Relaxed structures from a DFT study of a stack of monoclinic ZrO2(001) on amorphous SiO2

They can include metastable forms and reference structures, such as a clean host or a free molecule. Learned potentials proposed many of the starting structures, and made any amorphous part.

A periodic cell (O178Si39Zr50), relaxed in r2SCAN:
267
Lattice="11.5549 0 0 0.1303 11.6515 0 0 0 26.6745" pbc="T T T"
O 10.607 1.851 0.102
O 0.561 4.119 0.05
O 2.909 8.707 0.087
O 8.03 8.914 0.106
O 3.489 11.415 0.063
O 1.19 6.804 0.2
O 6.223 4.193 0.307
O 2.805 2.294 0.494
O 9.757 5.349 0.543
O 0.607 9.386 0.491
O 7.515 0.272 0.613
Zr 5.744 11.488 0.671
O 5.489 7.067 0.775
Zr 3.559 6.822 0.99
Zr 10.096 9.08 0.985
Zr 0.81 2.251 1.241
Zr 7.84 4.523 1.236
Zr 9.203 0.788 1.399
Zr 4.782 3.211 1.39
Zr 2.442 10.18 1.548
Zr 0.154 5.631 1.592
Zr 6.883 8.042 1.67
O 1.218 0.319 1.788
O 8.395 2.712 1.819
O 3.669 4.92 1.771
O 5.933 9.809 1.899
O 10.758 7.424 2.032
O 5.517 1.461 2.369
O 10.212 10.781 2.412
O 7.814 6.211 2.472
O 0.924 3.812 2.559
O 3.324 8.441 2.582
O 8.703 8.726 2.736
O 10.915 1.754 2.761
O 6.358 4.04 2.841
O 1.748 6.322 2.82
O 3.911 11.052 2.782
O 3.554 2.861 3.237
O 10.417 5.159 3.244
O 8.193 0.557 3.288
O 1.256 9.812 3.273
O 5.935 7.637 3.508
Zr 0.225 0.003 3.685
Zr 7.212 2.313 3.717
Zr 2.658 4.647 3.735
Zr 9.586 7.029 3.741
Zr 4.892 9.428 3.772
Zr 4.013 1.062 4.038
Zr 1.799 8.006 4.145
Zr 8.748 10.39 4.108
Zr 10.951 3.385 4.175
Zr 6.382 5.734 4.187
O 1.963 0.772 4.442
O 8.94 3.045 4.544
O 4.375 5.411 4.512
O 6.727 10.095 4.494
O 11.337 7.591 4.608
O 5.905 1.329 5.057
O 1.314 3.665 5.131
O 8.286 5.978 5.144
O 10.631 10.642 5.069
O 3.676 8.317 5.186
O 11.256 1.477 5.378
O 6.673 3.807 5.425
O 2.101 6.12 5.45
O 9.047 8.449 5.412
O 4.43 10.809 5.379
O 3.621 2.084 5.926
O 1.377 9.068 5.936
O 8.35 11.419 5.945
O 10.58 4.436 5.989
O 6.008 6.657 6.084
Zr 1.611 1.743 6.336
Zr 6.344 11.045 6.341
Zr 8.552 4.084 6.399
Zr 3.968 6.402 6.428
Zr 10.951 8.681 6.394
Zr 9.983 0.417 6.741
Zr 5.359 2.768 6.747
Zr 0.781 5.102 6.822
Zr 7.767 7.402 6.824
Zr 3.138 9.729 6.779
O 2.183 11.542 7.097
O 9.071 2.264 7.198
O 4.424 4.574 7.2
O 6.797 9.201 7.156
O 11.433 6.915 7.297
O 6.249 1.062 7.698
O 10.961 10.366 7.684
O 1.656 3.386 7.757
O 8.637 5.704 7.818
O 4.032 8.025 7.812
O 0.112 1.286 8.007
O 4.834 10.595 7.984
O 7.083 3.645 8.05
O 2.476 5.955 8.097
O 9.44 8.248 8.092
O 2.002 9.36 8.542
O 8.868 0.073 8.555
O 4.288 2.441 8.58
O 11.221 4.737 8.674
O 6.704 7.083 8.738
Zr 1.102 11.198 8.947
Zr 7.978 1.887 8.97
Zr 3.348 4.239 9.043
Zr 5.715 8.879 9.01
Zr 10.315 6.567 9.144
Zr 4.733 0.602 9.335
Zr 0.154 2.918 9.428
Zr 9.449 9.916 9.402
Zr 7.153 5.249 9.49
Zr 2.511 7.617 9.507
O 2.728 0.225 9.743
O 7.457 9.588 9.802
O 5.141 4.914 9.942
O 9.715 2.424 9.964
O 0.536 7.147 9.998
O 6.627 0.847 10.312
O 11.33 10.209 10.261
O 2.022 3.199 10.366
O 9.016 5.426 10.473
O 4.442 7.801 10.457
O 0.466 0.989 10.62
O 7.398 3.314 10.604
O 5.188 10.309 10.585
O 2.859 5.637 10.707
O 9.77 7.973 10.812
O 4.341 1.642 11.13
O 2.114 8.94 11.163
O 9.025 11.064 11.192
O 11.329 3.911 11.327
Zr 2.322 1.214 11.613
O 6.749 6.179 11.611
Zr 9.279 3.654 11.678
Zr 4.743 5.963 11.72
Zr 7.114 10.544 11.687
Zr 0.109 8.333 11.79
Zr 6.166 2.219 11.857
Zr 10.814 11.646 11.908
Zr 3.868 9.547 11.969
Zr 1.558 4.635 12.104
O 3.055 11.243 12.436
Zr 8.479 7.093 12.472
O 7.594 8.836 12.465
O 5.024 3.871 12.586
O 1.478 6.951 12.639
O 11.05 9.926 12.772
O 9.69 1.669 12.92
O 2.554 2.915 12.934
O 7.251 0.691 12.964
O 7.654 3.103 13.134
O 4.014 7.793 13.094
O 0.69 0.642 13.234
O 9.434 4.976 13.183
O 5.501 10.608 13.166
O 10.572 7.123 13.275
O 3.301 5.46 13.364
Si 4.015 3.101 13.627
O 4.774 1.59 13.689
Si 8.282 1.73 13.739
O 0.476 4.839 13.729
Si 2.724 6.953 13.668
Si 10.671 5.633 14.023
Si 5.043 0.046 14.318
O 1.578 9.89 14.333
O 8.171 7.005 14.47
Si 0.83 11.368 14.549
O 3.91 3.55 15.131
O 2.282 7.471 15.144
O 3.939 11.103 15.138
O 10.874 11.113 15.133
O 8.203 1.697 15.364
O 6.135 0.255 15.478
O 10.49 5.42 15.622
Si 1.602 8.87 15.613
O 9.044 9.206 15.653
O 1.525 0.382 15.796
Si 8.335 7.745 15.879
O 11.613 8.743 16.063
Si 10.435 9.877 16.101
Si 6.89 1.396 16.322
Si 2.924 11.191 16.375
O 5.992 2.747 16.533
O 6.877 7.912 16.535
Si 4.601 3.601 16.576
O 2.466 9.665 16.748
O 4.772 5.175 16.886
O 9.175 6.989 17.074
Si 10.378 5.913 17.154
O 3.443 0.307 17.626
O 3.505 2.97 17.574
O 0.219 6.595 17.609
O 10.313 10.461 17.587
O 4.651 7.753 17.731
O 7.217 0.778 17.779
Si 6.156 8.377 17.886
Si 4.251 6.202 18.033
O 6.376 9.97 17.972
O 10.127 4.758 18.308
O 2.673 6.076 18.272
Si 3.084 1.677 18.429
O 1.509 1.662 18.757
Si 7.076 11.175 18.799
Si 1.226 6.455 18.86
Si 10.131 10.727 19.156
O 6.718 7.764 19.294
O 5.048 5.721 19.354
O 8.528 10.81 19.449
O 10.787 0.432 19.542
O 3.999 1.734 19.742
O 1.311 7.843 19.665
Si 10.823 4.445 19.774
O 0.649 5.297 19.833
Si 0.389 1.492 19.92
O 11.179 2.9 20.044
O 10.832 9.528 20
O 5.99 11.486 19.956
Si 6.216 6.49 20.153
O 7.461 5.507 20.4
Si 0.728 9.043 20.549
O 1.827 10.249 20.507
Si 4.842 0.802 20.749
O 9.87 4.869 21.017
O 1.186 1.023 21.277
O 3.691 0.012 21.615
O 5.846 1.758 21.568
Si 8.396 5.031 21.629
O 5.548 6.878 21.59
Si 2.214 11.353 21.647
O 5.283 4.255 22.065
O 0.568 8.588 22.101
O 7.797 3.608 22.198
Si 6.286 3.035 22.43
Si 5.101 5.752 22.667
O 8.367 6.195 22.782
O 1.743 10.707 23.083
O 3.602 5.875 23.194
Si 0.775 9.427 23.469
O 6.094 2.509 23.959
O 6.066 5.882 23.962
O 10.899 9.906 24.026
Si 7.473 6.638 24.078
O 7.225 8.213 24.316
O 10.223 0.703 24.395
O 1.724 4.723 24.41
O 11.358 2.995 24.472
O 8.389 10.478 24.546
O 3.564 1.448 24.634
Si 3.24 5.201 24.632
O 1.367 8.478 24.638
O 10.799 5.516 24.815
Si 9.913 10.857 24.862
Si 4.837 2.45 24.954
O 4.163 3.911 25.001
Si 0.348 4.381 25.117
Si 11.205 1.616 25.258
Si 7.38 9.476 25.341
O 8.23 6.062 25.4
O 1.147 1.051 25.698
O 3.47 6.236 25.797
Si 9.787 6.248 25.84
O 6.041 10.263 25.759
Si 2.779 1.09 26.014
O 10.232 7.763 26.061
Si 1.409 8.287 26.24
O 5.27 1.849 26.413
O 10.065 10.854 26.482

A periodic cell (O178Si39Zr50), relaxed in HSE06:
267
Lattice="11.5549 0 0 0.1303 11.6515 0 0 0 26.6745" pbc="T T T"
O 10.611 1.849 0.149
O 0.55 4.127 0.094
O 2.897 8.716 0.129
O 8.023 8.908 0.125
O 3.495 11.429 0.108
O 1.187 6.816 0.238
O 6.24 4.191 0.358
O 2.809 2.308 0.544
O 0.6 9.391 0.532
O 9.735 5.357 0.56
O 7.52 0.282 0.654
Zr 5.764 11.496 0.681
O 5.467 7.095 0.824
Zr 3.547 6.833 1.02
Zr 10.091 9.084 1.006
Zr 0.812 2.258 1.276
Zr 7.84 4.522 1.286
Zr 9.201 0.799 1.439
Zr 4.788 3.223 1.429
Zr 0.143 5.644 1.621
Zr 2.44 10.192 1.585
Zr 6.872 8.057 1.696
O 1.22 0.33 1.82
O 3.679 4.933 1.807
O 8.393 2.713 1.855
O 5.922 9.822 1.914
O 10.74 7.424 2.051
O 5.51 1.478 2.395
O 10.202 10.794 2.436
O 7.801 6.225 2.494
O 0.918 3.825 2.585
O 3.314 8.456 2.611
O 8.702 8.737 2.75
O 10.928 1.763 2.787
O 1.744 6.329 2.835
O 3.902 11.055 2.821
O 6.37 4.046 2.875
O 8.2 0.57 3.319
O 3.562 2.878 3.266
O 10.418 5.172 3.264
O 1.261 9.829 3.299
O 5.94 7.657 3.529
Zr 0.228 0.013 3.702
Zr 7.214 2.32 3.74
Zr 2.659 4.66 3.745
Zr 9.583 7.04 3.753
Zr 4.889 9.439 3.787
Zr 4.009 1.073 4.056
Zr 8.746 10.399 4.125
Zr 10.952 3.396 4.196
Zr 6.376 5.751 4.206
Zr 1.795 8.016 4.163
O 1.961 0.793 4.455
O 4.374 5.429 4.522
O 6.726 10.114 4.501
O 8.941 3.063 4.554
O 11.333 7.614 4.61
O 5.899 1.342 5.068
O 1.31 3.678 5.144
O 10.624 10.659 5.077
O 8.276 5.992 5.154
O 3.668 8.332 5.197
O 11.261 1.482 5.387
O 6.679 3.808 5.437
O 9.053 8.451 5.417
O 4.44 10.809 5.391
O 2.105 6.124 5.451
O 3.622 2.078 5.939
O 1.377 9.06 5.95
O 10.581 4.435 5.997
O 8.352 11.412 5.958
O 6.007 6.66 6.09
Zr 1.613 1.75 6.336
Zr 6.347 11.05 6.341
Zr 8.554 4.09 6.398
Zr 3.968 6.409 6.425
Zr 10.952 8.685 6.394
Zr 9.983 0.424 6.744
Zr 5.358 2.776 6.751
Zr 0.782 5.108 6.825
Zr 7.765 7.409 6.828
Zr 3.138 9.738 6.783
O 6.792 9.202 7.15
O 2.173 11.543 7.086
O 9.06 2.263 7.187
O 4.416 4.577 7.191
O 11.423 6.914 7.285
O 6.244 1.07 7.693
O 10.957 10.374 7.677
O 1.654 3.395 7.756
O 8.632 5.714 7.812
O 4.028 8.034 7.806
O 0.12 1.293 8.001
O 7.095 3.651 8.042
O 4.844 10.6 7.978
O 2.484 5.96 8.083
O 9.448 8.254 8.086
O 2.018 9.379 8.542
O 8.882 0.087 8.555
O 4.304 2.455 8.578
O 11.235 4.747 8.665
O 6.714 7.093 8.728
Zr 1.105 11.209 8.929
Zr 7.982 1.895 8.953
Zr 3.351 4.246 9.024
Zr 5.722 8.883 8.992
Zr 10.319 6.57 9.127
Zr 4.737 0.611 9.321
Zr 0.158 2.926 9.42
Zr 9.452 9.927 9.389
Zr 7.159 5.256 9.476
Zr 2.512 7.625 9.49
O 2.731 0.251 9.711
O 7.461 9.604 9.781
O 9.718 2.444 9.935
O 5.146 4.931 9.916
O 0.539 7.164 9.968
O 11.329 10.227 10.235
O 6.629 0.858 10.293
O 2.023 3.21 10.351
O 9.016 5.421 10.447
O 4.441 7.809 10.431
O 0.479 0.993 10.609
O 7.405 3.316 10.579
O 5.197 10.305 10.565
O 2.866 5.636 10.679
O 9.784 7.961 10.795
O 4.35 1.636 11.108
O 2.122 8.919 11.145
O 9.036 11.045 11.183
O 11.334 3.91 11.3
Zr 2.338 1.213 11.583
Zr 9.285 3.658 11.644
O 6.751 6.188 11.586
Zr 4.749 5.97 11.678
Zr 7.123 10.541 11.662
Zr 6.173 2.222 11.83
Zr 0.113 8.317 11.764
Zr 3.871 9.543 11.935
Zr 10.832 11.63 11.886
Zr 1.567 4.629 12.076
O 7.598 8.836 12.434
O 3.047 11.231 12.378
O 5.036 3.875 12.546
Zr 8.475 7.099 12.462
O 1.473 6.934 12.61
O 11.082 9.915 12.737
O 7.244 0.69 12.929
O 9.69 1.648 12.883
O 2.568 2.914 12.904
O 4.012 7.784 13.046
O 7.671 3.091 13.088
O 9.43 4.976 13.149
O 5.495 10.611 13.135
O 0.682 0.619 13.222
O 10.567 7.114 13.249
O 3.307 5.454 13.315
O 4.793 1.605 13.649
Si 4.029 3.115 13.591
Si 2.729 6.944 13.624
Si 8.287 1.719 13.701
O 0.474 4.829 13.683
Si 10.672 5.621 13.989
Si 5.048 0.059 14.278
O 1.588 9.878 14.311
O 8.158 7.006 14.448
Si 0.817 11.339 14.53
O 3.946 3.564 15.096
O 2.302 7.461 15.101
O 10.869 11.065 15.122
O 3.926 11.163 15.096
O 8.198 1.695 15.325
O 6.138 0.255 15.441
O 10.508 5.401 15.588
Si 1.634 8.858 15.585
O 9.077 9.149 15.674
O 1.497 0.351 15.787
Si 8.332 7.708 15.876
O 0.102 8.725 16.064
Si 10.461 9.836 16.107
Si 6.893 1.388 16.291
Si 2.921 11.19 16.341
O 5.997 2.736 16.519
O 6.883 7.908 16.54
Si 4.605 3.588 16.556
O 2.517 9.649 16.701
O 4.757 5.154 16.901
Si 10.37 5.859 17.13
O 9.145 6.904 17.052
O 3.499 2.938 17.527
O 3.417 0.29 17.61
O 0.188 6.567 17.611
O 10.342 10.413 17.594
O 7.22 0.754 17.74
O 4.65 7.732 17.72
Si 6.149 8.36 17.887
Si 4.228 6.19 18.034
O 6.367 9.951 17.987
O 10.132 4.695 18.274
O 2.648 6.085 18.267
Si 3.076 1.663 18.406
O 1.507 1.669 18.75
Si 7.08 11.17 18.781
Si 1.195 6.434 18.86
Si 10.137 10.71 19.153
O 6.695 7.743 19.296
O 5.007 5.717 19.364
O 8.533 10.807 19.423
O 10.793 0.418 19.517
O 3.998 1.722 19.712
O 1.258 7.808 19.687
Si 10.804 4.409 19.755
O 0.626 5.263 19.82
Si 0.389 1.474 19.91
O 6.011 11.51 19.943
O 10.819 9.528 20.032
O 11.169 2.873 20.054
Si 6.181 6.478 20.158
O 7.417 5.486 20.399
O 1.826 10.203 20.517
Si 0.708 9.019 20.574
Si 4.838 0.803 20.73
O 9.831 4.843 20.976
O 1.185 0.986 21.257
O 5.811 1.767 21.571
Si 8.37 5.019 21.614
O 5.517 6.873 21.591
Si 2.217 11.323 21.635
O 3.82 11.646 21.583
O 5.264 4.258 22.099
O 0.555 8.579 22.131
O 7.772 3.604 22.203
Si 6.264 3.032 22.443
Si 5.091 5.76 22.687
O 8.359 6.196 22.753
O 1.756 10.693 23.079
O 3.601 5.883 23.238
Si 0.779 9.429 23.489
O 6.077 2.494 23.968
O 6.076 5.911 23.96
O 10.912 9.928 24.047
Si 7.489 6.655 24.059
O 7.241 8.229 24.315
O 10.234 0.712 24.441
O 11.351 3.006 24.521
O 1.739 4.704 24.46
O 8.402 10.482 24.568
O 3.558 1.461 24.68
Si 3.248 5.202 24.672
O 1.363 8.498 24.676
O 10.824 5.534 24.853
Si 9.922 10.864 24.892
Si 4.837 2.455 24.984
O 4.184 3.921 25.033
Si 0.354 4.387 25.16
Si 11.208 1.627 25.305
O 8.254 6.078 25.368
Si 7.391 9.479 25.356
O 1.154 1.081 25.754
O 3.465 6.232 25.842
O 6.061 10.278 25.778
Si 9.789 6.257 25.859
Si 2.788 1.108 26.067
O 10.233 7.769 26.099
Si 1.399 8.298 26.277
O 5.268 1.859 26.445
O 10.059 10.848 26.51
